Relaxed structures from a DFT study of these cases:
- Ni on Nb's site in NbSi2 (P6222)
- Ni on Si's site in NbSi2 (P6222)

They can include metastable forms and reference structures, such as a clean host or a free molecule. Learned potentials proposed many of the starting structures, and made any amorphous part.

A periodic cell (Nb80NiSi162), relaxed in r2SCAN:
243
Lattice="14.3803 0 0 -7.1902 12.4537 0 0 0 19.755" pbc="T T T"
Si 10.675 0.628 1.097
Si 1.134 0.683 1.082
Si 5.932 0.661 1.1
Ni -1.198 2.076 1.097
Nb 3.598 2.081 1.103
Nb 8.385 2.07 1.103
Si 1.308 3.523 1.097
Si 6.052 3.491 1.1
Si 10.85 3.469 1.082
Si -1.239 4.792 1.113
Si 3.549 4.816 1.097
Si 8.343 4.803 1.094
Nb -3.579 6.199 1.097
Nb 1.205 6.227 1.092
Nb 6 6.232 1.097
Si -1.14 7.63 1.101
Si 3.652 7.647 1.095
Si 8.448 7.645 1.097
Si -3.654 8.96 1.097
Si 1.141 8.958 1.095
Si 5.934 8.975 1.101
Nb -6.008 10.406 1.097
Nb -1.207 10.373 1.097
Nb 3.588 10.378 1.092
Si -3.549 11.802 1.094
Si 1.245 11.789 1.097
Si 6.032 11.813 1.113
Nb 2.369 0.029 3.278
Nb 11.985 0.005 3.292
Si 4.793 1.321 3.292
Si 9.593 1.319 3.293
Si -0.057 1.378 3.274
Si 2.391 2.832 3.293
Si 7.19 2.83 3.292
Si 12.04 2.774 3.274
Nb -0.002 4.147 3.292
Nb 9.615 4.122 3.278
Nb 4.799 4.155 3.293
Si -2.387 5.464 3.298
Si 2.396 5.474 3.29
Si 7.202 5.461 3.29
Si 0.002 6.977 3.291
Si 4.796 6.987 3.291
Si 9.589 6.981 3.29
Nb -2.399 8.304 3.291
Nb 2.397 8.302 3.29
Nb 7.192 8.301 3.291
Si -4.796 9.624 3.29
Si -0.003 9.618 3.291
Si 4.792 9.628 3.291
Si -2.408 11.144 3.29
Si 2.397 11.131 3.29
Si 7.181 11.141 3.298
Nb -0.005 12.45 3.293
Si 3.643 0.66 5.483
Si 8.445 0.656 5.488
Si 13.24 0.661 5.492
Nb 1.196 2.075 5.49
Nb 5.992 2.076 5.488
Nb 10.788 2.077 5.49
Si -1.256 3.491 5.492
Si 3.539 3.496 5.488
Si 8.341 3.491 5.483
Si 1.254 4.804 5.488
Si 6.054 4.811 5.488
Si 10.847 4.798 5.487
Nb -1.195 6.223 5.488
Nb 3.596 6.228 5.486
Nb 8.394 6.223 5.485
Si -3.651 7.645 5.484
Si 1.142 7.645 5.488
Si 5.937 7.645 5.485
Si -1.144 8.96 5.485
Si 3.652 8.96 5.488
Si 8.445 8.96 5.484
Nb -3.601 10.382 5.485
Nb 1.197 10.377 5.486
Nb 5.988 10.382 5.488
Si -6.054 11.807 5.487
Si -1.261 11.794 5.488
Si 3.539 11.801 5.488
Si 1.14 0.659 7.684
Si 5.933 0.658 7.682
Si 10.727 0.661 7.682
Nb -1.198 2.076 7.689
Nb 3.595 2.076 7.682
Nb 8.388 2.075 7.682
Si 1.257 3.49 7.682
Si 6.051 3.493 7.682
Si 10.844 3.492 7.684
Si -1.253 4.807 7.683
Si 3.537 4.81 7.682
Si 8.333 4.808 7.68
Nb -3.593 6.228 7.677
Nb 1.198 6.227 7.681
Nb 5.992 6.228 7.681
Si -1.142 7.644 7.682
Si 3.652 7.644 7.682
Si 8.446 7.643 7.681
Si -3.653 8.962 7.681
Si 1.142 8.961 7.682
Si 5.935 8.961 7.682
Nb -1.199 10.377 7.681
Nb 3.595 10.378 7.681
Nb 8.386 10.377 7.677
Si -3.54 11.797 7.68
Si 1.256 11.795 7.682
Si 6.047 11.798 7.683
Nb 2.397 0 9.878
Nb 7.19 0 9.877
Nb 11.983 0 9.877
Si 0.001 1.316 9.879
Si 4.793 1.318 9.877
Si 9.586 1.318 9.877
Si 2.397 2.834 9.877
Si 7.191 2.833 9.877
Si 11.982 2.835 9.879
Nb 0.001 4.151 9.877
Nb 4.794 4.152 9.877
Nb 9.587 4.151 9.878
Si -2.397 5.47 9.876
Si 2.398 5.469 9.877
Si 7.192 5.469 9.876
Si 0 6.985 9.877
Si 4.794 6.985 9.877
Si 9.588 6.984 9.876
Nb -2.397 8.303 9.877
Nb 2.397 8.302 9.878
Nb 7.191 8.302 9.877
Si -4.794 9.621 9.876
Si 0 9.62 9.877
Si 4.794 9.62 9.877
Si -2.398 11.136 9.876
Si 2.396 11.136 9.877
Si 7.19 11.135 9.876
Si 3.652 0.658 12.073
Si 8.445 0.658 12.073
Si 13.24 0.657 12.071
Nb 1.199 2.076 12.073
Nb 5.992 2.076 12.072
Nb 10.785 2.075 12.073
Si -1.256 3.494 12.071
Si 3.538 3.493 12.073
Si 8.331 3.493 12.073
Si 1.256 4.81 12.073
Si 6.05 4.81 12.073
Si 10.842 4.81 12.074
Nb -1.198 6.227 12.072
Nb 3.596 6.227 12.073
Nb 8.388 6.228 12.073
Si -3.652 7.643 12.074
Si 1.141 7.643 12.073
Si 5.935 7.645 12.074
Si -1.142 8.96 12.074
Si 3.652 8.962 12.073
Si 8.446 8.962 12.074
Nb -3.595 10.377 12.073
Nb 1.198 10.378 12.073
Nb 5.992 10.378 12.072
Si -6.048 11.795 12.074
Si -1.256 11.795 12.073
Si 3.538 11.795 12.073
Si 1.14 0.662 14.267
Si 5.935 0.659 14.268
Si 10.729 0.657 14.268
Nb -1.198 2.076 14.261
Nb 3.595 2.076 14.269
Nb 8.389 2.076 14.269
Si 1.254 3.494 14.268
Si 6.049 3.492 14.268
Si 10.844 3.489 14.267
Si -1.256 4.809 14.266
Si 3.538 4.809 14.268
Si 8.332 4.811 14.268
Nb 1.199 6.227 14.268
Nb 5.993 6.227 14.269
Nb 10.783 6.225 14.273
Si -1.14 7.641 14.27
Si 3.654 7.645 14.268
Si 8.445 7.644 14.269
Si -3.652 8.96 14.269
Si 1.14 8.96 14.268
Si 5.933 8.964 14.27
Nb -5.99 10.38 14.273
Nb -1.199 10.378 14.269
Nb 3.594 10.378 14.268
Si -3.538 11.794 14.268
Si 1.256 11.796 14.268
Si 6.049 11.796 14.266
Nb 2.395 0.005 16.462
Nb 7.189 -0.001 16.464
Nb 11.986 0.002 16.46
Si -0.002 1.318 16.458
Si 4.795 1.318 16.462
Si 9.593 1.316 16.462
Si 2.391 2.835 16.462
Si 7.188 2.834 16.462
Si 11.985 2.833 16.458
Nb -0.002 4.149 16.46
Nb 9.588 4.146 16.462
Nb 4.795 4.152 16.464
Si -2.389 5.459 16.463
Si 2.4 5.468 16.462
Si 7.193 5.471 16.465
Si -0.003 6.976 16.467
Si 4.797 6.989 16.462
Si 9.585 6.985 16.466
Nb -2.396 8.295 16.465
Nb 2.397 8.302 16.462
Nb 7.19 8.31 16.465
Si -4.792 9.62 16.466
Si -0.003 9.616 16.462
Si 4.797 9.629 16.467
Si -2.399 11.134 16.465
Si 2.393 11.137 16.462
Si 7.183 11.146 16.463
Si 3.646 0.664 18.659
Si 8.442 0.661 18.66
Si 13.216 0.738 18.675
Nb 1.193 2.076 18.658
Nb 5.992 2.076 18.66
Nb 10.79 2.075 18.658
Si -1.232 3.413 18.675
Si 3.542 3.49 18.66
Si 8.337 3.487 18.659
Si 1.252 4.806 18.657
Si 6.052 4.812 18.659
Si 10.842 4.799 18.652
Nb -1.187 6.188 18.672
Nb 3.601 6.229 18.657
Nb 8.389 6.229 18.659
Si -3.65 7.64 18.66
Si 1.144 7.642 18.658
Si 5.933 7.658 18.66
Si -1.14 8.947 18.66
Si 3.649 8.963 18.658
Si 8.444 8.965 18.66
Nb -3.595 10.376 18.659
Nb 1.192 10.375 18.657
Nb 5.98 10.417 18.672
Si -6.049 11.806 18.652
Si -1.259 11.793 18.659
Si 3.542 11.799 18.657

A periodic cell (Nb81NiSi161), relaxed in r2SCAN:
243
Lattice="14.3803 0 0 -7.1902 12.4537 0 0 0 19.755" pbc="T T T"
Nb 3.616 2.074 1.04
Si 1.169 0.677 1.102
Si 5.915 0.666 1.119
Si 10.726 0.66 1.095
Nb 8.387 2.075 1.097
Nb 13.173 2.066 1.095
Si 6.046 3.491 1.09
Si 10.844 3.491 1.099
Si -1.245 4.801 1.098
Si 3.533 4.796 1.107
Si 8.333 4.81 1.097
Nb 1.202 6.229 1.104
Nb 5.994 6.227 1.098
Nb 10.783 6.225 1.095
Si -1.139 7.642 1.101
Si 3.648 7.637 1.102
Si 8.447 7.641 1.098
Si -3.649 8.959 1.096
Si 1.141 8.963 1.098
Si 5.935 8.962 1.098
Nb -1.195 10.378 1.099
Nb 3.597 10.381 1.099
Nb 8.388 10.374 1.099
Si -3.534 11.8 1.09
Si 1.251 11.796 1.098
Si 6.055 11.799 1.101
Si 1.307 3.451 1.196
Nb 7.189 0.006 3.294
Nb 11.984 0.006 3.291
Si 9.587 1.32 3.292
Si 0.135 1.41 3.262
Si 4.658 1.41 3.323
Ni 2.397 2.803 3.292
Si 7.183 2.827 3.291
Si 11.991 2.827 3.294
Nb -0.031 4.167 3.301
Nb 4.824 4.167 3.284
Nb 9.587 4.151 3.292
Si 2.397 5.308 3.292
Si -2.401 5.465 3.29
Si 7.195 5.465 3.295
Si 0.009 6.979 3.298
Si 4.784 6.979 3.287
Si 9.587 6.982 3.292
Nb -2.396 8.306 3.294
Nb 2.397 8.302 3.292
Nb 7.189 8.306 3.291
Si -4.793 9.617 3.292
Si 0 9.622 3.295
Si 4.793 9.622 3.29
Si 2.397 11.142 3.292
Si -2.399 11.152 3.292
Si 7.192 11.152 3.293
Nb -4.793 12.407 3.292
Si 3.486 3.451 5.389
Si 3.625 0.677 5.483
Si 8.447 0.66 5.49
Si 13.259 0.666 5.466
Nb 1.178 2.074 5.545
Nb 6.001 2.066 5.49
Nb 10.786 2.075 5.488
Si -1.253 3.491 5.495
Si 8.329 3.491 5.486
Si 1.261 4.796 5.478
Si 6.039 4.801 5.487
Si 10.841 4.81 5.488
Nb -1.201 6.227 5.487
Nb 3.591 6.229 5.481
Nb 8.39 6.225 5.49
Si -3.653 7.641 5.487
Si 1.145 7.637 5.483
Si 5.932 7.642 5.484
Si -1.141 8.962 5.487
Si 3.652 8.963 5.487
Si 8.442 8.959 5.489
Nb -3.595 10.374 5.486
Nb 1.196 10.381 5.486
Nb 5.989 10.378 5.486
Si -6.053 11.8 5.495
Si -1.261 11.799 5.484
Si 3.542 11.796 5.487
Si 1.144 0.654 7.698
Si 5.931 0.657 7.682
Si 10.73 0.658 7.682
Nb -1.191 2.076 7.684
Nb 3.588 2.078 7.678
Nb 8.39 2.075 7.685
Si 1.262 3.505 7.693
Si 6.041 3.49 7.678
Si 10.844 3.493 7.683
Si -1.253 4.812 7.683
Si 3.542 4.787 7.652
Si 8.329 4.807 7.682
Nb 1.2 6.232 7.684
Nb 5.989 6.225 7.68
Nb 10.783 6.226 7.684
Si -1.141 7.644 7.683
Si 3.647 7.64 7.682
Si 8.444 7.642 7.683
Si -3.652 8.962 7.683
Si 1.141 8.96 7.68
Si 5.936 8.96 7.681
Nb -1.198 10.378 7.683
Nb 3.596 10.378 7.683
Nb 8.387 10.375 7.684
Si -3.538 11.799 7.678
Si 1.256 11.795 7.682
Si 6.045 11.8 7.678
Nb 2.398 -0.001 9.882
Nb 7.189 0.001 9.876
Si -0.001 1.319 9.881
Si 4.792 1.32 9.875
Si 9.588 1.317 9.877
Si 2.399 2.835 9.879
Si 7.187 2.835 9.874
Si 11.984 2.833 9.88
Nb -0.002 4.152 9.883
Nb 4.794 4.154 9.878
Nb 9.587 4.15 9.878
Si -2.397 5.469 9.878
Si 2.405 5.469 9.869
Si 7.189 5.469 9.877
Si 0 6.985 9.878
Si 4.793 6.982 9.876
Si 9.586 6.985 9.878
Nb -2.397 8.302 9.879
Nb 2.396 8.303 9.877
Nb 7.19 8.302 9.878
Si -4.793 9.62 9.878
Si 0 9.62 9.877
Si 4.794 9.619 9.877
Si -2.398 11.136 9.877
Si 2.396 11.136 9.877
Si 7.187 11.136 9.877
Nb 4.792 12.452 9.88
Si 3.654 0.659 12.073
Si 8.445 0.659 12.072
Si 13.239 0.659 12.074
Nb 1.199 2.076 12.073
Nb 5.992 2.076 12.071
Nb 10.785 2.076 12.073
Si -1.257 3.493 12.075
Si 3.538 3.495 12.073
Si 8.33 3.492 12.072
Si 1.259 4.813 12.07
Si 6.049 4.81 12.071
Si 10.843 4.81 12.073
Nb -1.198 6.227 12.074
Nb 3.595 6.228 12.073
Nb 8.388 6.227 12.072
Si -3.653 7.643 12.073
Si 1.141 7.644 12.072
Si 5.933 7.644 12.072
Si -1.141 8.961 12.072
Si 3.653 8.962 12.072
Si 8.446 8.961 12.072
Nb -3.595 10.377 12.073
Nb 1.198 10.379 12.073
Nb 5.992 10.378 12.073
Si -6.05 11.795 12.073
Si -1.256 11.795 12.071
Si 3.537 11.795 12.073
Si 1.14 0.659 14.267
Si 5.935 0.659 14.266
Si 10.729 0.659 14.268
Nb -1.198 2.076 14.269
Nb 3.595 2.076 14.267
Nb 8.389 2.076 14.267
Si 1.255 3.495 14.267
Si 6.05 3.493 14.265
Si 10.843 3.492 14.268
Si -1.256 4.81 14.269
Si 3.535 4.813 14.27
Si 8.331 4.81 14.267
Nb -3.595 6.227 14.268
Nb 1.198 6.228 14.267
Nb 5.992 6.227 14.266
Si -1.14 7.644 14.268
Si 3.652 7.644 14.268
Si 8.446 7.643 14.267
Si -3.653 8.961 14.268
Si 1.141 8.962 14.268
Si 5.934 8.961 14.268
Nb -5.992 10.377 14.267
Nb -1.198 10.378 14.267
Nb 3.595 10.379 14.267
Si -3.536 11.795 14.267
Si 1.257 11.795 14.267
Si 6.049 11.795 14.269
Nb 2.395 -0.001 16.458
Nb 11.985 0.001 16.464
Si 0.001 1.32 16.465
Si 4.794 1.319 16.459
Si 9.586 1.317 16.463
Si 2.395 2.835 16.461
Si 7.19 2.833 16.46
Si 11.986 2.835 16.466
Nb -0.001 4.154 16.462
Nb 4.796 4.152 16.457
Nb 9.586 4.15 16.462
Si -2.396 5.469 16.463
Si 2.389 5.469 16.471
Si 7.19 5.469 16.462
Si 0.001 6.982 16.464
Si 4.793 6.985 16.462
Si 9.587 6.985 16.462
Nb -2.396 8.302 16.462
Nb 2.397 8.303 16.463
Nb 7.19 8.302 16.461
Si -4.794 9.62 16.462
Si -0.001 9.619 16.463
Si 4.793 9.62 16.463
Si -2.394 11.136 16.463
Si 2.397 11.136 16.463
Si 7.192 11.136 16.463
Nb 0.001 12.452 16.46
Si 3.65 0.654 18.642
Si 3.531 3.505 18.647
Si 8.444 0.658 18.658
Si 13.243 0.657 18.658
Nb 1.206 2.078 18.662
Nb 5.984 2.076 18.656
Nb 10.784 2.075 18.655
Si -1.248 3.49 18.662
Si 8.33 3.493 18.657
Si 1.251 4.787 18.688
Si 6.046 4.812 18.657
Si 10.845 4.807 18.658
Nb -1.195 6.225 18.66
Nb 3.594 6.232 18.656
Nb 8.391 6.226 18.656
Si -3.651 7.642 18.657
Si 1.146 7.64 18.658
Si 5.934 7.644 18.657
Si -1.143 8.96 18.659
Si 3.653 8.96 18.66
Si 8.446 8.962 18.657
Nb -3.594 10.375 18.656
Nb 1.197 10.378 18.657
Nb 5.992 10.378 18.657
Si -6.049 11.799 18.662
Si -1.251 11.8 18.662
Si 3.537 11.795 18.658
